Relaxed structures from a DFT study of interstitial H near the interface of HfO2/SiO2 on Si(110)

They can include metastable forms and reference structures, such as a clean host or a free molecule. Learned potentials proposed many of the starting structures, and made any amorphous part.

A periodic cell (H5Hf34O130Si122, charge -1), relaxed in r2SCAN:
291
Lattice="10.8885 0 0 0 11.549 0 -0.6497 0.8591 35.8661" pbc="T T T"
Si 2.35 5.787 0.143
Si 6.67 3.681 0.177
Si 7.968 5.75 0.178
Si 6.693 7.765 0.195
Si 2.527 9.723 0.209
Si 1.089 7.812 0.292
Si 7.896 9.819 0.289
Si 2.555 1.964 0.374
Si 1.11 3.815 0.432
Si 1.194 0.069 0.529
Si 6.476 0.128 0.513
Si 8.057 1.83 0.453
Si 3.888 5.832 2.041
Si 5.291 7.756 2.135
Si 5.305 3.91 2.153
Si 9.279 5.799 2.206
Si 3.86 9.646 2.191
Si 9.303 9.694 2.233
Si 9.409 1.944 2.349
Si 3.886 2.024 2.304
Si 10.666 7.753 2.263
Si 10.682 3.9 2.353
Si 5.149 11.602 2.386
Si 10.737 11.563 2.422
Si 6.612 3.935 4.134
Si 2.562 5.85 4.079
Si 6.593 7.756 4.121
Si 2.516 2.023 4.215
Si 7.959 1.993 4.199
Si 1.172 3.951 4.242
Si 7.976 5.849 4.159
Si 1.151 7.747 4.179
Si 2.534 9.651 4.164
Si 7.961 9.678 4.173
Si 6.61 11.607 4.22
Si 1.219 11.599 4.273
Si 3.901 2.023 6.114
Si 9.335 2.019 6.133
Si 5.26 3.945 6.073
Si 3.885 5.861 6.059
Si 9.325 5.868 6.099
Si 5.255 7.774 6.062
Si 10.708 7.776 6.124
Si 3.905 9.695 6.096
Si 9.329 9.697 6.11
Si 5.25 11.635 6.125
Si 10.694 11.629 6.129
Si 10.697 3.953 6.171
Si 2.548 2.038 8.042
Si 6.607 3.956 8.015
Si 2.555 5.869 8.039
Si 7.963 5.887 8.012
Si 1.199 7.806 8.041
Si 6.582 7.794 8.003
Si 2.558 9.727 8.042
Si 7.95 9.714 8.038
Si 1.197 11.649 8.004
Si 6.603 11.658 8.045
Si 7.975 2.037 8.072
Si 1.181 3.956 8.104
Si 10.674 11.654 9.849
Si 9.386 5.921 9.884
Si 5.225 7.812 9.936
Si 9.379 2.05 9.989
Si 3.867 2.064 9.999
Si 5.286 3.954 9.972
Si 10.705 3.999 10.046
Si 3.89 5.858 10.009
Si -0.162 7.842 9.957
Si 9.325 9.741 9.956
Si 3.882 9.752 10.017
Si 5.245 11.679 9.966
Si 1.095 11.677 11.739
Si 2.344 2.113 11.836
Si 6.83 3.963 11.783
Si 8.068 5.941 11.785
Si 6.68 7.822 11.771
Si 6.648 11.714 11.845
Si 1.214 7.811 11.877
Si 8.016 9.768 11.93
Si 8.091 2.004 11.966
Si 2.527 5.888 11.974
Si 2.494 9.787 11.964
Si 1.005 4.018 12.114
Si 5.348 4.053 13.511
Si 5.129 0.395 13.595
Si 3.805 2.299 13.59
Si 5.375 7.975 13.682
Si 4.075 9.882 13.743
Si -0.15 11.695 13.697
Si 4.058 5.969 13.788
Si 9.256 5.97 13.797
Si -0.094 7.76 13.803
Si 9.474 9.668 13.841
Si 9.2 1.878 14.112
Si 10.423 3.972 14.154
O 1.218 11.875 14.659
H 5.846 0.647 14.846
H 8.25 6.176 14.878
O 6.353 8.34 14.954
O 3.263 2.743 15.12
O 5.611 3.908 15.18
O 0.812 7.801 15.21
O 3.485 5.436 15.273
O 8.74 9.338 15.288
O 8.221 1.473 15.401
O 3.854 9.683 15.376
O 0.226 4.241 15.658
Si 4.088 3.995 15.836
Si 7.26 9.236 15.947
O 6.837 10.799 16.131
Si 1.248 11.562 16.236
O 0.424 10.175 16.374
Si 0.907 8.644 16.584
Si 7.607 0.595 16.651
Si 3.441 9.925 16.902
O 2.703 11.371 16.901
O 0.515 1.181 17.013
Si -0.156 4.531 17.197
O 2.404 8.702 17.204
O 4.04 3.911 17.424
O 9.38 5.423 17.351
O 7.175 8.503 17.363
O 6.533 1.445 17.544
O -0.067 8.069 17.706
O 8.79 11.673 17.654
O 10.398 3.192 18.031
O 1.029 5.296 17.994
O 4.529 9.961 18.099
Si 0.479 1.969 18.404
Si 8.633 5.806 18.716
O 7.043 5.935 18.654
O 1.932 2.379 19.008
Si 6.516 1.86 19.126
O 8.978 7.381 19.178
Hf 6.858 7.992 19.219
O 7.305 3.23 19.345
Si 10.475 8.054 19.266
Hf 3.659 3.782 19.358
Hf 9.118 11.187 19.529
O -0.106 1.061 19.646
Si 1.237 5.58 19.603
O 4.785 7.981 19.696
Si 4.238 9.559 19.671
O 5.009 2.124 19.764
O 2.825 5.626 19.808
O 7.713 9.683 19.902
O 7.263 0.677 19.994
O 0.578 7.02 20.005
O 10.382 9.497 19.994
O 9.002 5.042 20.096
O 2.738 9.878 20.119
O 0.573 4.402 20.486
O 5.022 4.862 20.512
Hf 7 4.618 20.742
O 5.238 10.218 20.755
O 6.729 6.784 21.026
Hf 1.6 1.567 21.095
O 2.994 3.055 21.143
Hf 4.508 6.728 21.458
O 9.029 11.363 21.56
Hf 6.91 10.849 21.66
O 3.174 0.577 21.763
Hf 10.108 4.751 21.945
Hf 4.59 2.205 21.998
O 3.104 8.061 22.03
O 0.721 11.294 22.004
O 6.395 3.15 22.084
O 9.557 7.515 22.117
Hf 2.488 10.097 22.132
Hf 9.993 9.517 22.271
O 8.081 5.099 22.544
O 5.656 0.574 22.643
O 7.806 9.277 22.619
O 9.475 2.974 22.718
O 3.408 5.671 22.823
O 1.04 2.244 22.866
Hf 7.753 7.186 22.851
O 0.555 5.636 22.985
O 0.956 8.873 22.956
O 5.627 7.499 23.087
Hf 10.157 0.975 23.285
Hf 1.79 7.081 23.487
O 3.771 2.972 23.746
O 3.794 10.164 23.718
Hf 7.591 3.017 23.792
O 8.246 1.086 23.906
O 9.812 10.587 23.922
O 5.976 4.788 24.471
Hf 4.014 4.925 24.564
Hf 4.898 8.649 24.581
O 6.31 10.276 24.6
Hf 4.956 11.818 24.61
O 6.069 1.997 24.842
Hf 1.918 2.384 24.799
O 8.358 6.762 24.781
O 3.358 7.277 24.838
O 0.209 1.256 25.058
O 3.131 0.885 25.323
O 2.078 4.372 25.293
O 0.682 6.873 25.37
Hf 8.284 10.628 25.457
O 7.961 3.635 25.679
O 5.885 7.233 25.966
O 9.663 9.246 25.994
Hf 7.124 5.557 26.053
Hf 9.805 7.383 26.179
O 4.51 9.442 26.489
O 8.943 12.112 26.49
O 3.893 5.535 26.633
O 5.267 11.992 26.641
Hf 6.447 2.433 26.813
Hf 1.731 5.75 26.845
O 1.618 2.186 26.964
O 7.362 9.995 27.12
Hf -0.066 12.186 27.11
O 4.436 2.711 27.312
O 8.547 6.218 27.394
Hf 4.399 7.526 27.351
O 6.279 4.373 27.479
O 2.396 7.664 27.524
O 1.755 10.966 27.454
Hf 3.276 0.958 27.553
O 0.127 4.775 27.641
Hf 5.693 10.438 27.913
O -0.136 7.506 28.029
Hf 1.134 9.13 28.296
O 6.956 1.532 28.485
O -0.416 1.887 28.522
Hf 4.444 4.396 28.492
O 2.47 4.689 28.514
O -0.502 10.512 28.487
Hf 1.072 3.155 28.791
O 5.127 8.77 28.825
O 4.908 6.328 28.939
Hf 9.695 5.715 29.05
O 4.33 11.636 29.053
O 2.65 1.99 29.426
O 8.213 4.673 29.876
Si 9.701 10.774 29.94
O 8.18 11.297 29.867
Si 7.38 1.159 30.003
O 1.865 8.967 30.051
O 0.156 4.392 30.23
O 4.767 3.616 30.36
Hf 5.542 7.603 30.463
O 9.625 6.884 30.626
O 7.356 8.327 30.584
O 8.37 2.24 30.662
O -0.2 11.76 30.744
O 9.765 9.404 30.751
O 6.061 0.954 30.892
Hf 4.136 1.353 30.876
Si 8.134 3.75 31.206
Si 8.834 8.163 31.182
O 5.797 5.94 31.395
O 4.074 8.431 31.462
Si 2.474 8.457 31.475
Si 5.332 4.433 31.716
Si 0.035 3.947 31.806
O 1.927 6.961 31.813
O 0.486 2.399 31.857
O 3.292 11.515 32.023
O 6.773 3.749 32.084
Si -0.115 0.931 32.166
O 9.374 4.109 32.224
H 4.248 4.699 32.648
O 4.293 2.386 32.688
O 1.105 4.7 32.745
O 1.908 9.374 32.677
O 8.7 8.216 32.804
O 9.316 0.945 32.881
Si 1.331 6.254 33.129
Si 2.291 10.888 33.107
O 0.917 11.737 33.147
O -0.14 6.769 33.516
Si 9.498 7.611 34.049
Si 4.297 2.61 34.272
Si 8.92 0.955 34.439
O 2.284 6.464 34.445
O 2.759 10.771 34.68
O 2.775 2.769 34.848
O 5.092 3.976 34.788
O 8.117 11.139 34.817
O 8.094 2.293 34.854
O 8.48 6.655 34.876
H 5.114 8.652 34.892
O 4.97 1.313 35.008
O 10.114 8.765 35.019
O -0.589 1.046 35.238
H -0.5 4.54 35.166

A periodic cell (H5Hf34O130Si122, charge -1), relaxed in r2SCAN:
291
Lattice="10.8885 0 0 0 11.549 0 -0.6497 0.8591 35.8661" pbc="T T T"
Si 2.321 5.829 0.223
Si 7.931 5.984 0.284
Si 1.122 7.905 0.345
Si 6.661 7.984 0.273
Si 2.475 9.882 0.278
Si 7.869 10.049 0.335
Si 2.612 2.121 0.355
Si 6.651 3.94 0.353
Si 6.452 0.382 0.513
Si 8.053 2.061 0.526
Si 1.212 0.294 0.604
Si 1.091 3.863 0.591
Si 3.876 5.958 2.1
Si 5.251 7.908 2.199
Si 3.839 9.801 2.232
Si 3.808 2.17 2.34
Si 5.265 4.035 2.289
Si 9.262 5.973 2.281
Si 10.651 7.913 2.297
Si 9.269 9.853 2.284
Si 5.108 0.228 2.385
Si 9.384 2.105 2.433
Si 10.701 0.161 2.451
Si 10.637 4.068 2.455
Si 2.533 5.983 4.127
Si 6.572 0.19 4.232
Si 6.594 4.067 4.229
Si 7.94 5.994 4.22
Si 1.135 7.891 4.215
Si 6.557 7.892 4.179
Si 2.51 9.8 4.204
Si 7.926 9.809 4.217
Si 1.189 0.194 4.305
Si 7.925 2.118 4.265
Si 2.503 2.158 4.278
Si 1.15 4.082 4.317
Si 5.231 4.06 6.146
Si 3.859 5.977 6.106
Si 9.307 5.987 6.146
Si 5.221 7.892 6.112
Si 3.879 9.815 6.136
Si 9.306 9.814 6.147
Si 5.224 0.202 6.153
Si 10.675 0.193 6.167
Si 3.876 2.136 6.176
Si 9.317 2.128 6.183
Si 10.673 4.068 6.232
Si 10.688 7.895 6.157
Si 1.178 0.195 8.041
Si 6.562 7.892 8.039
Si 6.583 0.205 8.073
Si 2.53 2.13 8.098
Si 7.954 2.131 8.113
Si 6.591 4.054 8.069
Si 2.531 5.965 8.081
Si 7.943 5.986 8.056
Si 1.18 7.905 8.071
Si 2.538 9.825 8.08
Si 7.929 9.811 8.073
Si 1.163 4.049 8.153
Si 9.37 5.999 9.923
Si 10.654 11.731 9.882
Si 3.855 2.139 10.045
Si 9.361 2.126 10.023
Si 5.272 4.03 10.019
Si 3.877 5.933 10.044
Si -0.18 7.921 9.981
Si 5.21 7.887 9.969
Si 3.872 9.829 10.045
Si 9.307 9.818 9.987
Si 5.233 11.756 9.999
Si 10.684 4.075 10.083
Si 6.821 4.023 11.823
Si 8.058 5.999 11.826
Si 6.667 7.877 11.797
Si 1.086 11.735 11.761
Si 2.331 2.171 11.872
Si 1.209 7.871 11.885
Si 6.637 11.773 11.879
Si 8.081 2.06 11.999
Si 2.511 5.944 12.003
Si 2.486 9.847 11.986
Si 7.999 9.824 11.958
Si 0.993 4.074 12.138
Si 5.336 4.098 13.543
Si 5.119 0.44 13.632
Si 3.793 2.341 13.62
Si 5.351 8.006 13.694
Si -0.15 11.712 13.718
Si 4.033 6.008 13.818
Si 9.259 6.002 13.832
Si -0.093 7.789 13.8
Si 4.066 9.925 13.76
Si 9.467 9.69 13.851
Si 9.208 1.902 14.125
Si 10.428 3.996 14.167
O 1.224 11.845 14.687
H 5.816 0.7 14.896
H 8.272 6.22 14.928
O 6.329 8.332 14.979
O 3.254 2.779 15.158
O 5.605 3.954 15.215
O 0.835 7.821 15.199
O 3.474 5.477 15.317
O 8.741 9.333 15.302
O 8.225 1.476 15.413
O 3.833 9.714 15.394
O 0.262 4.229 15.668
Si 4.08 4.032 15.86
Si 7.258 9.224 15.944
O 6.829 10.783 16.131
Si 1.239 11.541 16.261
O 0.411 10.16 16.429
Si 7.606 0.578 16.634
Si 0.915 8.628 16.587
Si 3.433 9.92 16.922
O 0.492 1.168 17.017
O 2.68 11.36 16.962
Si -0.11 4.511 17.204
O 2.406 8.688 17.223
O 9.426 5.402 17.361
O 7.188 8.482 17.365
O 6.528 1.413 17.539
O 4.041 3.925 17.452
O 8.784 11.648 17.647
O -0.059 8.01 17.691
O 1.086 5.265 18.003
O 10.431 3.187 18.061
O 4.53 9.935 18.116
Si 0.484 1.938 18.413
Si 8.661 5.758 18.718
O 7.07 5.879 18.651
O 1.949 2.31 19.017
Si 6.528 1.802 19.119
O 8.996 7.331 19.19
Hf 6.872 7.935 19.195
Si 10.494 8.007 19.25
O 7.332 3.161 19.349
Hf 3.663 3.724 19.365
Hf 9.133 11.137 19.502
Si 1.276 5.558 19.609
O -0.099 1.016 19.651
O 4.796 7.913 19.674
Si 4.244 9.489 19.67
O 5.021 2.062 19.758
O 2.862 5.592 19.851
O 7.728 9.626 19.89
O 7.272 0.613 19.985
O 0.612 6.997 20.002
O 10.396 9.451 19.976
O 9.023 4.982 20.094
O 2.747 9.8 20.142
O 0.606 4.377 20.482
O 5.048 4.778 20.506
Hf 7.025 4.548 20.734
O 5.245 10.131 20.766
O 6.727 6.718 21.023
Hf 1.638 1.456 21.073
O 3.012 2.956 21.148
Hf 4.527 6.642 21.427
O 9.054 11.295 21.541
Hf 6.936 10.763 21.626
O 3.205 12.027 21.796
Hf 10.126 4.662 21.931
Hf 4.62 2.105 21.974
O 3.127 7.966 22.029
O 0.748 11.198 21.999
O 6.42 3.063 22.072
O 9.579 7.446 22.1
Hf 10.022 9.437 22.243
Hf 2.516 9.994 22.156
O 8.107 5.027 22.53
O 7.823 9.204 22.599
O 5.691 12.024 22.64
O 9.47 2.88 22.696
O 1.038 2.169 22.819
O 3.452 5.567 22.794
Hf 7.767 7.119 22.825
O 0.557 5.544 22.997
O 0.977 8.776 22.952
O 5.64 7.392 23.122
Hf 10.162 0.885 23.236
Hf 1.827 6.969 23.456
O 3.826 2.88 23.724
Hf 7.608 2.924 23.771
O 3.812 10.013 23.774
O 8.257 0.978 23.895
O 9.813 10.5 23.899
O 6.068 4.667 24.457
Hf 4.096 4.826 24.527
Hf 4.921 8.495 24.646
O 6.314 10.136 24.618
Hf 4.982 11.691 24.582
Hf 1.93 2.309 24.733
O 8.391 6.708 24.749
O 3.378 7.093 24.847
O 6.111 1.864 24.857
O 0.203 1.17 25.012
O 3.137 0.784 25.23
O 2.156 4.296 25.225
O 0.75 6.847 25.343
Hf 8.281 10.582 25.422
O 8.034 3.517 25.664
O 5.943 7.084 26.012
O 9.694 9.244 26
Hf 7.218 5.435 26.052
Hf 9.85 7.369 26.086
O 8.878 12.086 26.504
O 4.01 5.392 26.633
O 4.553 9.213 26.604
O 5.227 11.765 26.628
Hf 6.553 2.31 26.786
Hf 1.871 5.698 26.75
O 1.631 2.085 26.863
O 7.367 9.897 27.088
Hf -0.089 12.099 27.065
O 4.494 2.551 27.203
O 8.656 6.192 27.316
O 1.756 10.866 27.346
Hf 3.274 0.821 27.402
O 6.335 4.237 27.462
O 0.266 4.713 27.497
Hf 4.532 7.328 27.484
O 2.518 7.545 27.614
O -0.064 7.484 27.951
Hf 5.72 10.228 27.959
Hf 1.185 9.073 28.258
O 2.55 4.559 28.415
O 6.787 1.419 28.523
O -0.368 1.778 28.506
Hf 4.468 4.151 28.45
O -0.461 10.476 28.48
Hf 1.09 3.09 28.695
Hf 9.93 5.721 28.898
O 5.325 8.516 28.968
O 4.227 11.416 29.006
O 4.961 6.042 29.053
O 2.663 1.867 29.24
O 8.779 4.173 29.219
O 8.067 11.175 29.754
Si 9.573 10.595 29.869
Si 7.26 1.008 30.006
O 0.442 4.467 30.135
O 1.725 8.964 30.085
O 9.398 9.092 30.343
O 4.699 3.256 30.368
Hf 4.07 1.11 30.612
O 9.469 6.611 30.6
O 8.18 2.116 30.694
Si 8.338 3.718 30.691
Hf 5.32 7.216 30.691
O -0.445 11.482 30.892
O 5.966 12.267 30.909
O 6.957 4.481 30.982
O 7.135 7.771 31.05
Si 8.729 7.905 31.203
O 3.92 8.354 31.417
Si 2.326 8.47 31.529
O 0.443 2.324 31.552
Si 0.118 3.923 31.646
Si 5.489 4.136 31.562
O 4.825 5.575 31.772
O 9.414 4.073 31.866
O 1.689 7.031 31.922
Si -0.208 0.931 32.13
O 3.287 11.676 32.102
O 1.054 4.641 32.737
O 8.977 8.307 32.747
O 1.905 9.502 32.686
O 5.691 3.142 32.813
O 9.304 1.161 32.938
O 0.882 11.85 33.121
Si 1.228 6.19 33.225
Si 2.256 11.011 33.164
O 3.291 2.918 33.324
O -0.257 6.585 33.69
H 2.528 2.932 33.942
Si 4.71 3.014 34.114
Si 9.519 7.659 34.105
Si 8.951 1.181 34.517
O 2.212 6.442 34.499
O 2.708 10.915 34.724
O 5.042 1.66 34.95
O 8.116 2.517 34.93
O 8.33 6.883 34.875
O 8.151 11.359 34.894
O 4.967 4.372 34.986
H 5.091 8.822 34.959
O 10.197 8.813 35.015
O -0.532 1.273 35.258
H -0.537 4.619 35.334

A periodic cell (H5Hf34O130Si122, net moment 1 μB), relaxed in r2SCAN:
291
Lattice="10.8885 0 0 0 11.549 0 -0.6497 0.8591 35.8661" pbc="T T T"
Si 2.338 5.868 0.149
Si 7.977 6.007 0.221
Si 2.495 9.891 0.188
Si 6.71 3.966 0.327
Si 1.121 7.939 0.288
Si 6.625 7.959 0.267
Si 2.518 2.142 0.43
Si 7.805 10.012 0.409
Si 1.151 0.234 0.515
Si 6.415 0.379 0.544
Si 8.033 2.037 0.515
Si 1.038 3.955 0.507
Si 3.854 5.963 2.076
Si 9.285 5.983 2.236
Si 5.23 7.902 2.185
Si 3.811 9.808 2.196
Si 5.302 4.074 2.259
Si 10.68 7.915 2.27
Si 9.266 9.844 2.301
Si 5.102 0.208 2.415
Si 10.71 0.162 2.43
Si 9.381 2.098 2.406
Si 3.86 2.193 2.352
Si 10.647 4.052 2.429
Si 2.539 5.98 4.112
Si 6.579 0.189 4.243
Si 7.935 2.115 4.249
Si 6.606 4.074 4.214
Si 7.961 5.992 4.183
Si 1.134 7.89 4.202
Si 6.557 7.893 4.154
Si 2.513 9.789 4.183
Si 7.936 9.804 4.232
Si 1.191 0.188 4.287
Si 2.491 2.157 4.256
Si 1.15 4.09 4.299
Si 5.243 4.057 6.13
Si 3.863 5.976 6.092
Si 9.308 5.989 6.123
Si 5.233 7.883 6.095
Si 10.693 7.889 6.146
Si 3.883 9.814 6.117
Si 5.232 0.195 6.157
Si 10.676 0.189 6.151
Si 3.882 2.138 6.15
Si 9.316 2.128 6.173
Si 10.674 4.062 6.215
Si 9.309 9.81 6.155
Si 1.18 0.194 8.024
Si 7.952 5.975 8.039
Si 6.567 7.887 8.025
Si 6.587 0.201 8.079
Si 2.532 2.126 8.074
Si 7.962 2.122 8.107
Si 6.595 4.049 8.058
Si 1.163 4.05 8.139
Si 2.538 5.958 8.069
Si 1.184 7.902 8.057
Si 2.544 9.816 8.064
Si 7.935 9.802 8.076
Si 9.376 5.994 9.909
Si 10.66 11.716 9.869
Si 3.855 2.134 10.027
Si 9.361 2.121 10.023
Si 5.276 4.021 10.007
Si 3.878 5.929 10.035
Si -0.171 7.909 9.972
Si 5.215 7.877 9.953
Si 3.873 9.823 10.034
Si 9.308 9.812 9.99
Si 5.236 11.746 10
Si 10.695 4.06 10.08
Si 2.333 2.154 11.85
Si 6.824 4.021 11.806
Si 8.068 5.989 11.814
Si 6.676 7.874 11.775
Si 1.085 11.723 11.752
Si 1.209 7.861 11.879
Si 6.633 11.767 11.888
Si 8.084 2.048 11.999
Si 2.518 5.926 11.998
Si 2.495 9.828 11.977
Si 8.011 9.815 11.967
Si 0.994 4.065 12.141
Si 5.341 4.08 13.528
Si 5.117 0.424 13.645
Si 3.788 2.334 13.608
Si 5.376 7.988 13.683
Si -0.138 11.708 13.717
Si 4.035 6.004 13.818
Si 9.256 5.99 13.824
Si -0.088 7.769 13.801
Si 4.069 9.905 13.764
Si 9.479 9.681 13.867
Si 9.204 1.89 14.13
Si 10.428 3.983 14.175
O 1.242 11.869 14.657
H 5.786 0.714 14.917
H 8.257 6.201 14.909
O 6.375 8.332 14.928
O 3.255 2.779 15.13
O 5.607 3.945 15.187
O 0.844 7.789 15.18
O 3.484 5.461 15.298
O 8.765 9.3 15.304
O 8.22 1.459 15.391
O 3.856 9.629 15.377
O 0.264 4.225 15.651
Si 4.088 4.018 15.867
Si 7.275 9.204 15.955
O 6.854 10.77 16.088
Si 1.277 11.532 16.235
O 0.448 10.146 16.346
Si 7.628 0.554 16.642
Si 0.916 8.612 16.572
Si 3.451 9.871 16.913
O 2.731 11.327 16.892
O 0.545 1.151 17.006
Si -0.105 4.498 17.203
O 2.404 8.658 17.204
O 9.424 5.376 17.34
O 7.172 8.447 17.347
O 4.058 3.899 17.441
O 6.546 1.389 17.527
O 8.827 11.625 17.612
O -0.082 8.026 17.66
O 10.454 3.156 18.03
O 1.094 5.263 17.969
O 4.543 9.877 18.094
Si 0.525 1.924 18.411
O 7.075 5.879 18.623
Si 8.663 5.746 18.704
O 1.983 2.305 19.005
Si 6.55 1.792 19.115
O 9.008 7.317 19.169
Hf 6.874 7.918 19.216
Si 10.501 7.996 19.235
O 7.337 3.167 19.309
Hf 3.698 3.705 19.387
Hf 9.171 11.124 19.496
O -0.059 0.993 19.631
Si 1.296 5.543 19.584
O 4.8 7.86 19.666
Si 4.261 9.436 19.663
O 5.047 2.038 19.754
O 2.878 5.557 19.822
O 7.769 9.621 19.826
O 7.317 0.608 19.957
O 0.641 6.99 19.953
O 10.427 9.438 19.958
O 9.034 4.971 20.073
O 2.776 9.78 20.136
O 0.613 4.371 20.45
O 5.067 4.767 20.524
Hf 7.046 4.531 20.73
O 5.304 10.076 20.712
O 6.762 6.702 21.011
Hf 1.671 1.427 21.086
O 3.046 2.935 21.147
Hf 4.554 6.621 21.485
O 9.086 11.275 21.523
Hf 6.975 10.733 21.588
O 3.243 12.004 21.784
Hf 10.161 4.68 21.922
Hf 4.649 2.092 22.007
O 6.46 3.036 22.04
O 3.134 7.936 22.014
O 0.78 11.165 21.992
O 9.627 7.407 22.09
Hf 10.063 9.415 22.244
Hf 2.556 9.968 22.164
O 8.133 5.009 22.531
O 7.858 9.168 22.524
O 5.731 11.979 22.587
O 9.534 2.875 22.652
O 1.087 2.129 22.829
Hf 7.805 7.111 22.821
O 3.491 5.559 22.861
O 0.611 5.523 22.989
O 1.014 8.764 22.973
O 5.68 7.403 23.112
Hf 10.212 0.867 23.251
Hf 1.858 6.958 23.497
O 3.815 2.872 23.719
Hf 7.673 2.928 23.727
O 3.899 9.99 23.731
O 8.34 1.002 23.921
O 9.813 10.464 23.891
O 6.056 4.687 24.446
Hf 5.085 11.655 24.549
Hf 4.087 4.757 24.603
O 6.409 10.121 24.625
O 6.154 1.855 24.71
Hf 4.97 8.479 24.666
Hf 1.964 2.28 24.766
O 8.397 6.771 24.758
O 3.402 7.169 24.858
O 0.242 1.131 25.021
O 3.202 0.71 25.159
O 2.105 4.278 25.277
O 0.73 6.811 25.367
Hf 8.364 10.587 25.499
O 8.038 3.534 25.624
Hf 7.219 5.456 26.032
O 5.929 7.083 26.029
Hf 9.858 7.368 26.137
O 9.802 9.261 26.06
O 3.925 5.419 26.649
O 4.58 9.249 26.623
O 5.38 11.827 26.619
O 8.946 12.1 26.567
Hf 6.511 2.371 26.666
O 4.486 2.704 26.739
Hf 1.779 5.675 26.84
O 1.678 2.024 26.861
O 7.411 9.858 27.112
Hf 0.003 12.126 27.12
Hf 3.384 0.79 27.276
O 8.667 6.128 27.327
O 6.303 4.299 27.397
O 1.779 10.871 27.387
Hf 4.499 7.308 27.487
O 2.493 7.581 27.62
O 0.229 4.66 27.662
O -0.064 7.414 27.985
Hf 5.757 10.202 27.981
Hf 4.428 4.049 28.348
Hf 1.141 9.066 28.262
O 2.537 4.672 28.53
O -0.507 10.468 28.498
O -0.164 1.741 28.641
O 6.622 1.823 28.565
O 3.213 2.141 28.802
Hf 1.286 3.067 28.886
Hf 9.829 5.652 29.001
O 4.923 5.99 29.026
O 5.423 8.469 28.953
O 4.247 11.419 28.99
O 7.952 11.438 29.535
O 8.255 4.691 29.756
Si 9.376 10.677 29.769
Si 7.182 1.265 29.97
O 1.693 8.984 30.096
O 0.182 4.291 30.221
O 8.9 9.232 30.236
O 4.764 3.368 30.327
Hf 4.005 1.264 30.529
O 9.786 6.852 30.593
Hf 5.346 7.15 30.628
O 8.232 2.264 30.672
H 2.119 2.501 30.653
O 5.924 0.95 30.933
O 10.259 11.456 30.875
Si 8.126 3.829 31.108
O 7.209 7.409 31.124
Si 8.733 7.925 31.151
O 3.976 8.366 31.318
Si 2.391 8.465 31.476
Si 5.167 4.096 31.736
Si -0.01 3.869 31.789
O 4.729 5.622 31.792
O 0.182 2.282 31.942
O 1.777 7.016 31.889
O 6.766 4.029 31.953
O 3.158 11.8 32.046
Si -0.391 0.804 32.176
O 9.33 4.185 32.156
O 1.047 4.647 32.747
O 9.027 8.412 32.683
O 2.032 9.455 32.697
O 4.414 3.096 32.814
O 9.076 0.921 32.95
Si 2.202 11.017 33.072
O 0.703 11.62 33.111
Si 1.259 6.199 33.163
O -0.19 6.679 33.691
Si 9.546 7.736 34.025
Si 4.299 3.049 34.422
Si 8.847 1.096 34.514
O 2.249 6.425 34.471
O 2.694 10.998 34.657
O 8.353 6.954 34.813
O 8.032 2.448 34.919
O 2.753 3.065 34.908
H 5.069 8.818 34.947
O 4.964 1.685 35.026
O 5.044 4.4 34.964
O 10.18 8.874 35.001
O 8.11 11.283 35.004
O -0.603 1.278 35.205
H -0.587 4.635 35.262
